Relaxed surfaces of MoZr4Ge3 (I4/mcm)

Miller indices refer to the conventional cell with roughly a = 10.6 Å, c = 5.3 Å. A slab's termination, or an adsorbate's site, needn't be the most stable one. Unless it was free, the lattice is the bulk crystal's, which may come from another functional.

A (211) slab (18 Ge, 6 Mo and 24 Zr atoms), relaxed in r2SCAN:
48
Lattice="7.9225 0 0 -2.6627 10.5797 0 0 0 25.1555" pbc="T T F"
Ge -0.596 5.979 7.824
Zr 0.037 9.009 7.773
Zr 5.312 3.737 7.851
Zr 4.738 7.14 7.986
Ge 2.176 1.21 8.408
Mo 4.771 0.81 8.649
Ge 2.665 8.877 8.85
Zr 0.994 3.812 8.931
Zr 5.162 10.272 8.988
Ge 3.404 5.159 9.277
Ge 6.682 2.333 9.747
Ge -1.368 7.881 9.839
Mo 3.99 2.582 10.02
Zr 1.187 6.736 10.1
Zr 6.023 5.195 10.34
Zr 0.323 10.01 10.521
Zr 4.002 7.501 11.044
Zr 1.035 1.867 11.265
Zr 5.798 0.216 11.382
Ge -2.222 9.671 11.65
Mo 3.074 4.419 11.795
Ge 0.435 4.728 11.952
Ge 3.536 1.934 12.598
Zr 6.035 3.176 12.603
Zr -0.775 7.404 12.553
Ge 1.723 8.645 12.557
Ge 4.825 5.852 13.203
Mo 2.186 6.161 13.36
Ge 7.482 0.909 13.505
Zr -0.538 10.363 13.773
Zr 4.224 8.712 13.89
Zr 1.258 3.079 14.111
Zr 4.936 0.57 14.634
Zr -0.763 5.385 14.816
Zr 4.072 3.844 15.055
Mo 1.27 7.998 15.136
Ge 6.627 2.698 15.317
Ge -1.423 8.247 15.409
Ge 1.856 5.421 15.878
Zr 0.098 0.308 16.168
Zr 4.266 6.768 16.224
Ge 2.595 1.703 16.306
Mo 0.489 9.77 16.507
Ge 3.084 9.37 16.748
Zr 0.521 3.44 17.169
Ge 5.856 4.601 17.332
Zr -0.053 6.843 17.305
Zr 5.223 1.57 17.382

A (101) slab (18 Ge, 6 Mo and 24 Zr atoms), relaxed in r2SCAN with the first 18 atoms held:
48
Lattice="7.9225 0 0 0.8876 7.8726 0 0 0 28.863" pbc="T T F"
Zr 6.049 1.442 11.885
Ge 3.517 5.335 12.239
Zr 2.111 7.833 12.549
Mo 3.074 2.747 12.69
Ge 7.479 6.683 12.69
Zr 6.049 4.273 12.832
Ge 0.452 2.596 13.142
Zr 4.924 7.516 13.496
Zr 1.224 5.056 14.254
Ge 4.808 2.104 14.609
Zr 7.133 0.427 14.918
Mo 2.186 1.953 15.06
Ge 6.591 5.89 15.06
Zr 4.036 4.739 15.202
Ge 2.63 7.238 15.511
Zr 7.133 3.258 15.866
Zr 5.162 7.729 16.624
Ge 1.742 3.749 16.978
Ge 5.346 7.031 7.695
Ge 0.37 0.387 7.82
Zr 2.924 1.496 7.837
Mo 4.804 4.532 8.212
Zr 7.831 5.734 8.19
Ge 2.182 4.08 8.488
Zr 5.83 1.352 8.747
Zr 2.986 6.615 9.302
Ge 6.635 3.721 9.961
Zr 0.994 2.034 10.142
Mo 4.023 3.57 10.31
Ge 8.394 7.507 10.253
Zr 5.812 6.351 10.481
Ge 3.507 0.957 10.72
Zr 1.011 4.877 11.13
Zr 8.281 6.242 17.278
Ge 5.711 5.08 17.431
Mo 1.275 1.141 17.484
Zr 4.275 2.728 17.649
Ge 6.569 1.004 17.839
Zr 3.23 5.863 18.248
Zr 7.315 3.475 18.995
Ge 3.131 0.476 19.269
Zr 6.295 6.622 19.625
Mo 0.401 0.308 19.677
Zr 2.223 3.023 19.906
Ge 0.953 5.57 20.126
Ge 4.741 4.237 20.272
Zr 5.489 1.55 20.433
Zr 3.308 6.457 21.136

A (100) slab (12 Ge, 4 Mo and 16 Zr atoms), relaxed in r2SCAN:
32
Lattice="5.3035 0 0 0 10.5578 0 0 0 24.9265" pbc="T T F"
Zr 0 0.967 7.579
Zr 2.652 9.591 7.579
Ge 0 3.611 8.271
Ge 2.652 6.947 8.271
Zr 2.652 2.462 8.871
Zr 0 8.096 8.871
Ge 1.326 0 9.79
Ge 3.978 0 9.79
Mo 1.326 5.279 9.869
Mo 3.978 5.279 9.869
Zr 0 2.278 10.738
Zr 2.652 8.28 10.738
Ge 2.652 3.606 11.427
Ge 0 6.951 11.427
Zr 2.652 0.806 12.158
Zr 0 9.752 12.158
Zr 0 4.473 12.769
Zr 2.652 6.085 12.769
Ge 0 1.672 13.5
Ge 2.652 8.885 13.5
Zr 2.652 3.001 14.188
Zr 0 7.557 14.188
Mo 1.326 0 15.058
Mo 3.978 0 15.058
Ge 1.326 5.279 15.136
Ge 3.978 5.279 15.136
Zr 0 2.817 16.056
Zr 2.652 7.74 16.056
Ge 2.652 1.668 16.655
Ge 0 8.889 16.655
Zr 2.652 4.312 17.347
Zr 0 6.246 17.347

A (001) slab (24 Ge, 8 Mo and 32 Zr atoms), relaxed in r2SCAN:
64
Lattice="10.5578 0 0 0 10.5578 0 0 0 25.607" pbc="T T F"
Ge 0 0 7.418
Mo 0 5.279 7.846
Zr 0.752 2.323 8.699
Zr 9.806 8.235 8.699
Zr 8.249 0.734 8.767
Zr 2.309 9.823 8.767
Ge 3.571 1.744 8.918
Ge 8.827 3.529 8.881
Ge 1.731 7.029 8.881
Ge 6.986 8.814 8.918
Zr 6.089 2.887 8.994
Zr 2.772 4.476 9.014
Zr 7.786 6.082 9.014
Zr 4.469 7.671 8.994
Ge 5.279 5.279 9.922
Mo 5.279 0 10.05
Ge 0 0 10.067
Mo 0 5.279 10.173
Zr 2.303 0.867 11.426
Zr 9.705 2.325 11.432
Zr 0.853 8.233 11.432
Zr 8.255 9.691 11.426
Ge 6.941 1.647 11.466
Zr 4.458 3.017 11.514
Zr 7.557 4.462 11.532
Zr 3.001 6.096 11.532
Zr 6.099 7.54 11.514
Ge 3.617 8.911 11.466
Ge 1.616 3.648 11.582
Ge 8.942 6.91 11.582
Mo 5.279 0 12.611
Ge 0 0 12.753
Ge 5.279 5.279 12.854
Mo 0 5.279 12.996
Ge 3.663 1.631 14.025
Ge 6.895 8.927 14.025
Zr 8.28 0.817 14.075
Zr 0.82 2.262 14.093
Ge 8.896 3.632 14.141
Ge 1.662 6.926 14.141
Zr 9.737 8.296 14.093
Zr 2.278 9.741 14.075
Zr 6.132 2.954 14.175
Zr 2.976 4.412 14.181
Zr 7.582 6.146 14.181
Zr 4.426 7.604 14.175
Mo 5.279 0 15.434
Ge 5.279 5.279 15.54
Mo 0 5.279 15.557
Ge 0 0 15.685
Zr 2.507 0.803 16.593
Zr 9.748 2.392 16.613
Zr 0.81 8.165 16.613
Zr 8.051 9.755 16.593
Ge 7.01 1.75 16.726
Ge 1.708 3.535 16.689
Ge 8.85 7.023 16.689
Ge 3.548 8.807 16.726
Zr 7.588 4.544 16.84
Zr 2.97 6.013 16.84
Zr 4.527 2.956 16.908
Zr 6.031 7.602 16.908
Mo 5.279 0 17.761
Ge 5.279 5.279 18.189

A (411) slab (30 Ge, 10 Mo and 40 Zr atoms), relaxed in r2SCAN:
80
Lattice="10.9096 0 0 1.2413 11.7496 0 0 0 25.6092" pbc="T T F"
Ge 8.047 6.671 7.475
Zr 3.211 8.378 7.628
Ge 11.515 9.333 7.764
Mo 7.498 0.973 8.11
Zr 5.321 5.428 8.061
Zr 5.876 11.185 8.114
Ge 9.965 1.786 8.182
Zr 0.993 3.835 8.179
Zr 8.324 4.129 8.22
Ge 3.033 1.835 8.289
Zr 2.474 11.415 8.295
Ge 6.035 8.218 8.394
Zr 8.627 9.294 8.373
Ge 2.528 6.017 8.714
Zr 10.564 6.696 8.718
Mo 5.64 2.232 8.967
Ge 4.138 9.678 9.814
Zr 10.576 11.181 9.761
Mo 3.574 3.828 9.936
Ge 6.403 0.06 10.185
Zr 7.767 6.718 10.321
Zr 1.596 8.386 10.305
Zr 0.736 2.023 10.435
Ge 6.108 4.414 10.463
Ge 9.955 4.617 10.501
Zr 4.442 6.976 10.524
Zr 8.224 2.259 10.588
Zr 3.481 0.494 10.749
Mo 1.608 5.158 11.045
Ge 9.582 8.737 10.984
Ge 2.208 11.031 11.047
Zr 6.612 9.455 11.105
Ge 9.932 0.686 12.205
Zr 5.484 2.217 12.156
Mo 10.548 6.572 12.234
Ge 2.582 3.037 12.285
Zr 7.773 4.835 12.718
Ge 2.193 7.164 12.738
Zr 3.898 9.457 12.675
Zr 8.661 11.187 12.668
Zr 10.532 3.366 12.942
Zr 4.386 5.095 12.934
Ge 6.091 7.388 12.871
Zr 11.421 9.717 12.891
Ge 5.702 11.515 13.324
Ge 8.02 2.116 13.404
Mo 8.645 7.98 13.375
Zr 1.558 0.585 13.454
Zr 1.672 5.097 14.504
Ge 6.076 3.522 14.562
Ge 9.611 5.815 14.625
Mo 6.675 9.394 14.565
Zr 3.561 2.309 14.86
Zr 9.727 0.544 15.022
Zr 3.842 7.576 15.085
Ge 9.239 9.935 15.109
Ge 2.175 10.138 15.146
Zr 6.306 0.78 15.174
Zr 6.687 6.166 15.304
Zr 11.426 7.834 15.289
Ge 0.639 2.742 15.424
Mo 4.709 10.724 15.673
Zr 8.617 3.372 15.848
Ge 4.146 4.874 15.795
Mo 1.403 0.57 16.642
Zr 8.63 7.856 16.891
Ge 5.756 8.535 16.895
Zr 10.567 5.258 17.237
Ge 2.249 6.334 17.215
Ge 4.009 0.968 17.32
Zr 5.809 3.137 17.314
Ge 7.987 1.017 17.427
Zr 10.869 10.423 17.389
Zr 7.291 10.717 17.43
Mo 10.454 1.83 17.5
Zr 2.407 3.367 17.495
Zr 2.962 9.125 17.548
Ge 7.678 5.219 17.845
Zr 5.073 6.174 17.981
Ge 11.146 7.881 18.134

A (321) slab (24 Ge, 8 Mo and 32 Zr atoms), relaxed in r2SCAN:
64
Lattice="7.9225 0 0 3.4845 14.5545 0 0 0 24.0949" pbc="T T F"
Ge 6.721 6.704 7.48
Ge 3.468 4.284 7.623
Zr 8.309 8.95 7.717
Zr 6.27 11.868 7.733
Ge 2.305 0.161 7.822
Zr 1.241 2.762 7.798
Ge 9.078 11.605 7.984
Zr 9.197 5.882 8.25
Zr 3.256 9.954 8.268
Mo 8.278 13.98 8.426
Zr 6.114 4.286 8.519
Ge 5.788 9.033 8.543
Ge 6.569 1.508 8.557
Zr 3.392 13.377 8.579
Zr 4.064 6.774 8.777
Mo 3.941 1.96 8.957
Ge 9.693 8.36 10.01
Ge 4.84 11.332 9.999
Mo 3.065 4.028 10.23
Zr 7.151 7.171 10.294
Zr 6.463 13.606 10.317
Zr 0.947 1.503 10.364
Ge 8.34 4.427 10.417
Zr 7.395 10.324 10.594
Zr 9.293 14.528 10.814
Zr 4.33 8.787 11.083
Zr 10.174 11.172 11.179
Zr 6.014 3.091 11.31
Ge 4.801 5.787 11.271
Ge 3.887 13.432 11.339
Mo 2.187 6.183 11.456
Ge 3.476 1.836 11.579
Ge 7.931 12.718 12.516
Mo 9.22 8.371 12.639
Ge 7.52 1.123 12.756
Ge 6.606 8.767 12.824
Zr 5.393 11.463 12.785
Zr 1.233 3.383 12.916
Zr 7.077 5.767 13.012
Zr 2.114 0.027 13.281
Zr 4.012 4.23 13.501
Ge 3.067 10.128 13.678
Zr 10.46 13.051 13.731
Zr 4.944 0.948 13.778
Zr 4.256 7.383 13.801
Mo 8.342 10.527 13.865
Ge 6.567 3.223 14.096
Ge 1.714 6.194 14.085
Mo 7.466 12.594 15.138
Zr 7.343 7.78 15.318
Zr 8.015 1.177 15.516
Ge 4.838 13.047 15.538
Ge 5.619 5.521 15.552
Zr 5.293 10.269 15.576
Mo 3.129 0.574 15.669
Zr 8.151 4.6 15.827
Zr 2.21 8.672 15.845
Ge 2.329 2.949 16.111
Zr 10.166 11.792 16.297
Ge 9.102 14.393 16.273
Zr 5.137 2.687 16.362
Zr 3.098 5.604 16.378
Ge 7.939 10.27 16.472
Ge 4.686 7.851 16.614

A (111) slab (30 Ge, 10 Mo and 40 Zr atoms), relaxed in r2SCAN:
80
Lattice="11.815 0 0 -2.3806 11.5727 0 0 0 25.8089" pbc="T T F"
Ge 5.598 6.985 7.731
Ge 7.734 3.31 8.312
Zr 10.491 4.054 8.288
Zr 0.474 6.271 8.276
Ge 0.587 9.136 8.283
Zr 4.842 4.447 8.407
Zr 1.49 0.183 8.457
Ge 4.47 10.806 8.491
Zr 3.309 8.297 8.625
Mo 6.568 9.13 8.726
Zr 9.034 0.889 8.767
Ge 3.776 1.76 8.931
Mo 1.76 3.406 8.869
Zr 7.839 6.035 9.025
Zr 9.724 8.447 9.039
Ge -0.34 1.955 9.74
Ge 2.686 5.748 9.797
Zr 6.354 1.578 10.137
Zr 2.082 10.804 10.083
Ge 10.333 6.017 10.456
Zr 5.165 6.844 10.586
Ge -0.566 10.117 10.643
Zr 8.53 10.901 10.554
Ge 6.483 4.313 10.672
Mo 0.604 4.317 10.784
Mo 5.43 10.009 10.784
Zr 9.151 3.501 10.911
Zr 0.74 7.673 10.897
Ge 7.482 8.352 11.037
Zr 1.92 1.299 11.234
Zr 3.808 3.657 11.246
Ge 8.541 0.813 11.765
Ge 3.242 8.824 11.766
Zr 7.988 5.977 12.421
Zr 9.921 8.326 12.415
Ge 4.474 1.174 12.543
Zr 11.023 1.983 12.749
Zr 2.595 6.165 12.78
Mo -0.607 5.319 12.925
Ge 5.302 5.301 12.911
Ge -1.775 11.088 12.898
Mo 4.133 11.07 12.883
Zr 0.932 10.224 13.029
Zr 6.7 2.833 13.06
Ge 1.434 3.642 13.266
Zr 5.42 8.062 13.394
Zr 7.353 10.412 13.388
Ge 9.182 4.003 14.044
Ge 0.285 7.565 14.043
Zr 2.1 1.159 14.563
Zr 3.988 3.517 14.575
Ge 7.86 8.037 14.772
Zr 8.572 1.315 14.898
Zr 2.787 8.715 14.912
Mo 5.304 0.499 15.025
Mo 9.912 6.38 15.025
Ge 11.239 0.503 15.137
Ge 4.093 6.271 15.166
Zr -1.638 9.544 15.222
Zr 6.812 5.487 15.255
Ge 5.009 10.371 15.353
Zr -0.447 3.238 15.672
Zr 1.444 5.585 15.725
Ge 0.841 10.64 16.012
Ge 6.247 2.86 16.069
Zr 5.618 7.941 16.77
Zr 7.503 10.354 16.784
Mo 4.148 1.41 16.94
Ge 2.132 3.056 16.878
Zr 8.689 3.927 17.042
Mo 8.774 7.258 17.083
Zr 0.218 8.092 17.184
Ge -0.943 5.583 17.318
Zr 1.065 0.369 17.402
Zr 4.418 4.633 17.352
Zr 7.231 0.762 17.521
Ge 9.989 1.506 17.497
Ge 2.94 7.253 17.526
Zr 3.053 10.118 17.533
Ge 9.744 9.404 18.078

A (301) slab (24 Ge, 8 Mo and 32 Zr atoms), relaxed in r2SCAN with the first 24 atoms held:
64
Lattice="10.5578 0 0 5.2789 9.5474 0 0 0 26.496" pbc="T T F"
Ge 6.913 7.143 11.09
Ge 8.923 3.822 11.299
Zr 9.713 6.762 11.665
Zr 2.955 0.242 11.899
Ge 5.279 1.814 11.928
Mo 10.558 1.814 11.928
Zr 2.955 3.386 11.957
Zr 4.434 6.413 12.191
Ge 14.202 9.353 12.557
Ge 12.192 6.032 12.766
Zr 11.402 8.972 13.131
Zr 7.603 2.452 13.365
Ge 5.279 4.024 13.394
Mo 10.558 4.024 13.394
Zr 7.603 5.595 13.424
Zr 6.123 8.623 13.657
Ge 1.634 2.015 14.023
Ge 8.923 8.241 14.232
Zr 4.434 1.634 14.597
Zr 2.955 4.661 14.831
Ge 5.279 6.233 14.86
Mo 10.558 6.233 14.86
Zr 13.513 7.805 14.89
Zr 9.713 1.285 15.123
Ge 10.651 4.567 7.409
Zr 2.451 3.34 7.634
Zr 13.138 6.34 7.65
Mo 5.057 4.589 7.873
Zr 11.718 9.531 7.977
Ge 6.978 2.812 8.215
Ge 14.331 8.901 8.397
Zr 9.776 2.189 8.652
Ge 10.491 7.016 8.689
Zr 8.335 5.242 8.822
Zr 8.015 8.65 9.036
Mo 5.212 6.719 9.106
Zr 4.468 2.036 9.34
Ge 3.483 4.943 9.821
Ge 1.673 1.697 9.87
Zr 11.325 4.577 10.173
Zr 12.808 7.582 10.417
Ge 10.507 9.123 10.405
Zr 7.636 1.21 10.505
Mo 5.329 9.151 10.478
Zr 6.116 4.257 10.701
Ge 8.916 4.238 15.503
Ge 7.002 0.969 15.632
Zr 6.116 3.83 16.06
Zr 7.594 6.945 16.217
Mo 10.626 8.542 16.271
Ge 5.203 8.484 16.424
Zr 2.229 0.621 16.555
Zr 11.31 3.543 16.716
Ge 12.203 6.379 16.927
Ge 3.599 3.074 17.034
Mo 5.252 1.157 17.493
Zr 4.348 5.986 17.474
Zr 13.243 8.989 17.716
Zr 8.291 2.743 17.797
Zr 9.685 5.934 17.954
Ge 10.424 1.065 18.057
Ge 9.027 8.629 18.323
Ge 6.919 5.267 18.455
Zr 6.473 8.009 18.812

A (112) slab (30 Ge, 10 Mo and 40 Zr atoms), relaxed in r2SCAN:
80
Lattice="7.9225 0 0 0 14.931 0 0 0 27.494" pbc="T T F"
Ge 1.091 14.848 7.393
Ge 5.27 1.509 7.704
Zr 6.401 13.968 8.08
Zr 6.273 8.715 8.194
Zr 7.802 2.175 8.36
Ge 7.518 11.212 8.382
Zr 7.542 5.119 8.555
Mo 4.923 3.742 8.885
Mo 4.959 11.147 9.046
Zr 1.908 12.749 8.969
Zr 2.967 1.063 9.128
Ge 2.128 3.739 9.135
Zr 1.94 9.818 9.185
Zr 3.003 6.331 9.486
Ge 0.468 7.522 9.593
Ge 0.418 14.913 9.911
Ge 4.357 13.574 10.067
Ge 4.347 8.777 10.154
Zr 5.838 6.428 10.54
Zr 5.744 1.045 10.559
Ge 6.611 3.719 10.845
Zr 6.931 9.657 10.921
Zr 6.923 12.694 10.899
Mo 3.947 3.739 11.178
Mo 3.966 11.184 11.269
Zr 1.029 2.244 11.514
Zr 0.967 5.314 11.5
Ge 1.327 11.203 11.736
Zr 2.042 8.487 11.898
Zr 2.12 13.894 11.919
Ge 7.479 0.003 12.475
Ge 3.515 1.406 12.52
Ge 3.517 6.048 12.472
Ge 7.46 7.475 12.514
Zr 4.852 8.525 13.055
Zr 4.914 13.872 13.057
Ge 5.694 11.186 13.337
Zr 6.034 2.22 13.419
Zr 6.036 5.209 13.409
Mo 3.083 3.73 13.711
Mo 3.064 11.201 13.783
Zr 0.111 9.722 14.085
Zr 0.113 12.711 14.075
Ge 0.454 3.745 14.157
Zr 1.234 1.059 14.437
Zr 1.295 6.406 14.439
Ge 6.61 7.456 14.98
Ge 2.63 8.883 15.022
Ge 2.633 13.525 14.974
Ge 6.59 14.927 15.019
Zr 4.027 1.037 15.575
Zr 4.105 6.444 15.596
Ge 4.82 3.727 15.758
Zr 5.181 9.617 15.994
Zr 5.118 12.687 15.98
Mo 2.181 3.747 16.225
Mo 2.2 11.192 16.316
Zr 7.146 2.236 16.595
Zr 7.139 5.274 16.573
Ge 7.459 11.212 16.649
Zr 0.403 13.886 16.936
Zr 0.31 8.503 16.954
Ge 1.8 6.154 17.34
Ge 1.79 1.357 17.427
Ge 5.729 0.018 17.583
Ge 5.679 7.409 17.901
Zr 3.144 8.6 18.008
Zr 4.207 5.113 18.309
Mo 1.188 3.784 18.448
Ge 4.02 11.192 18.359
Zr 3.18 13.868 18.366
Zr 4.239 2.182 18.525
Mo 1.225 11.189 18.609
Zr 6.528 9.812 18.939
Ge 6.552 3.719 19.112
Zr 6.268 12.756 19.134
Zr 7.797 6.216 19.3
Zr 7.668 0.963 19.414
Ge 0.877 13.422 19.79
Ge 5.057 0.083 20.101

A (210) slab (30 Ge, 10 Mo and 40 Zr atoms), relaxed in r2SCAN:
80
Lattice="5.3035 0 0 0 23.6079 0 0 0 25.9049" pbc="T T F"
Zr 2.652 10.092 7.618
Zr 2.652 13.29 7.731
Ge 0 18.65 7.67
Zr 2.652 2.318 8.037
Ge 0 0.572 8.066
Ge 1.362 4.73 8.157
Ge 3.942 4.73 8.157
Ge 0 8.681 8.211
Zr 0 21.399 8.19
Zr 0 11.456 8.424
Zr 2.652 7.234 8.488
Ge 0 14.343 8.635
Mo 1.396 16.598 8.607
Mo 3.908 16.598 8.607
Zr 2.652 19.402 8.71
Zr 2.652 23.052 9.019
Zr 0 2.92 9.77
Zr 0 6.42 9.87
Ge 2.652 11.638 9.854
Zr 2.652 14.475 10.423
Mo 1.302 9.441 10.493
Mo 4.001 9.441 10.493
Zr 0 18.796 10.471
Ge 1.339 21.219 10.619
Ge 3.964 21.219 10.619
Zr 2.652 4.433 10.683
Ge 2.652 17.365 10.686
Ge 2.652 1.636 10.758
Zr 0 0.099 10.955
Zr 0 12.528 11.114
Ge 2.652 7.237 11.228
Zr 0 15.98 11.266
Ge 0 4.518 12.115
Zr 2.652 19.503 12.417
Zr 2.652 22.96 12.415
Zr 2.652 11.71 12.584
Ge 0 10.184 12.676
Zr 0 7.348 12.778
Mo 1.322 2.361 12.952
Mo 3.982 2.361 12.952
Ge 1.342 14.165 12.952
Ge 3.961 14.165 12.952
Zr 0 20.981 13.127
Ge 0 18.146 13.229
Zr 2.652 16.619 13.321
Zr 2.652 5.37 13.49
Zr 2.652 8.826 13.488
Ge 0 0.204 13.79
Zr 0 12.349 14.639
Ge 2.652 21.093 14.677
Zr 0 15.802 14.79
Zr 0 4.623 14.949
Ge 2.652 3.086 15.147
Zr 2.652 0.289 15.222
Ge 2.652 10.965 15.219
Ge 1.339 7.111 15.286
Ge 3.964 7.111 15.286
Zr 0 9.534 15.434
Mo 1.302 18.889 15.412
Mo 4.001 18.889 15.412
Zr 2.652 13.855 15.481
Zr 0 21.909 16.035
Zr 0 1.802 16.134
Ge 2.652 16.691 16.051
Zr 2.652 5.278 16.886
Zr 2.652 8.928 17.194
Mo 1.396 11.731 17.298
Mo 3.908 11.731 17.298
Ge 0 13.987 17.27
Zr 2.652 21.095 17.417
Zr 0 16.873 17.481
Zr 0 6.93 17.715
Ge 0 19.648 17.694
Ge 1.362 23.6 17.748
Ge 3.942 23.6 17.748
Ge 0 4.15 17.839
Zr 2.652 2.403 17.868
Ge 0 9.68 18.235
Zr 2.652 15.039 18.174
Zr 2.652 18.238 18.287

A (301) slab (48 Ge, 16 Mo and 64 Zr atoms), relaxed in r2SCAN:
128
Lattice="10.5578 0 0 0 19.0948 0 0 0 26.7884" pbc="T T F"
Ge 0.101 4.551 7.45
Zr 2.453 3.302 7.656
Zr 2.57 6.278 7.712
Mo 5.036 4.531 7.941
Zr 6.51 19.067 7.918
Zr 1.202 9.578 7.992
Ge 6.972 2.755 8.267
Ge 1.626 12.323 8.302
Ge 3.772 8.825 8.398
Ge 9.093 18.554 8.432
Ge 5.15 16.511 8.599
Zr 9.799 2.188 8.694
Ge 10.461 7.003 8.66
Zr 8.301 5.213 8.824
Zr 4.36 11.578 8.785
Zr 3.022 14.814 8.9
Zr 2.708 18.197 9
Zr 7.935 8.559 9.053
Mo 5.187 6.656 9.164
Zr 9.605 11.655 9.272
Mo 10.555 16.467 9.314
Zr 4.467 1.986 9.38
Ge 8.906 14.507 9.709
Ge 6.896 11.186 9.812
Ge 1.684 1.702 9.925
Ge 3.463 4.87 9.903
Zr 6.025 13.988 9.924
Zr 7.534 16.919 10.076
Zr 0.756 4.559 10.222
Ge 10.424 9.164 10.333
Ge 5.293 18.59 10.319
Zr 2.195 7.57 10.43
Zr 7.678 1.125 10.525
Mo 5.304 9.09 10.514
Mo 0.107 18.629 10.513
Zr 2.286 10.678 10.58
Zr 0.865 13.791 10.708
Zr 6.093 4.207 10.758
Ge 1.774 16.642 11.133
Ge 6.917 7.084 11.15
Ge 3.65 13.332 11.227
Ge 8.88 3.809 11.275
Zr 4.495 16.221 11.48
Zr 9.685 6.766 11.586
Zr 3.037 0.167 11.828
Zr 8.181 9.777 11.859
Mo 5.245 11.299 11.892
Ge 10.488 11.384 11.89
Zr 8.122 12.966 11.923
Ge 5.319 1.75 11.972
Mo 0.04 1.862 12.015
Zr 2.913 3.302 12.08
Zr 9.696 16.1 12.146
Zr 4.373 6.399 12.243
Ge 3.634 9.315 12.601
Ge 6.919 15.579 12.607
Ge 8.994 18.933 12.629
Ge 1.563 6.029 12.78
Zr 6.2 18.402 13.041
Zr 0.815 8.973 13.063
Zr 2.309 12.001 13.32
Ge 10.546 13.622 13.337
Zr 7.655 2.43 13.367
Mo 10.529 3.999 13.424
Mo 5.25 13.596 13.365
Zr 2.376 15.164 13.421
Ge 5.267 3.972 13.452
Zr 7.588 5.594 13.468
Zr 6.094 8.621 13.726
Zr 0.921 18.288 13.747
Ge 6.842 11.566 14.009
Ge 1.64 2.016 14.182
Ge 8.913 8.28 14.188
Ge 3.715 17.756 14.159
Zr 9.652 11.196 14.546
Zr 4.417 1.494 14.643
Zr 8.192 14.292 14.708
Mo 5.319 15.732 14.773
Ge 0.04 15.844 14.816
Zr 2.843 4.629 14.865
Ge 5.209 6.211 14.898
Mo 10.524 6.296 14.896
Zr 2.902 7.817 14.929
Zr 8.316 17.427 14.96
Zr 4.406 10.829 15.202
Zr 9.774 1.373 15.308
Ge 3.601 13.786 15.513
Ge 8.929 4.263 15.562
Ge 1.639 10.511 15.638
Ge 7.052 0.953 15.655
Zr 0.814 13.387 16.03
Zr 6.144 3.804 16.081
Zr 7.565 6.917 16.208
Mo 0.025 8.504 16.274
Zr 2.399 16.47 16.263
Mo 5.386 18.061 16.275
Zr 7.474 10.025 16.359
Ge 5.145 8.431 16.456
Ge 0.015 18.099 16.47
Zr 6.035 13.036 16.567
Zr 2.256 0.676 16.712
Zr 0.746 3.606 16.865
Ge 8.742 12.724 16.885
Ge 6.963 15.893 16.863
Ge 1.617 6.408 16.977
Ge 3.627 3.088 17.079
Zr 9.746 15.609 17.408
Mo 5.276 1.128 17.475
Zr 4.326 5.94 17.517
Mo 10.466 10.938 17.624
Zr 2.656 9.036 17.736
Zr 7.987 18.492 17.788
Zr 8.301 2.78 17.888
Zr 9.639 6.016 18.004
Zr 3.022 12.382 17.965
Ge 5.182 10.591 18.128
Zr 4.52 15.406 18.094
Ge 10.429 1.084 18.19
Ge 9.051 8.769 18.391
Ge 3.814 18.135 18.356
Ge 6.905 5.271 18.487
Ge 1.693 14.84 18.522
Zr 6.481 8.016 18.796
Mo 10.315 13.063 18.847
Zr 1.232 17.623 18.871
Zr 7.849 11.317 19.076
Zr 7.732 14.293 19.133
Ge 5.38 13.044 19.338
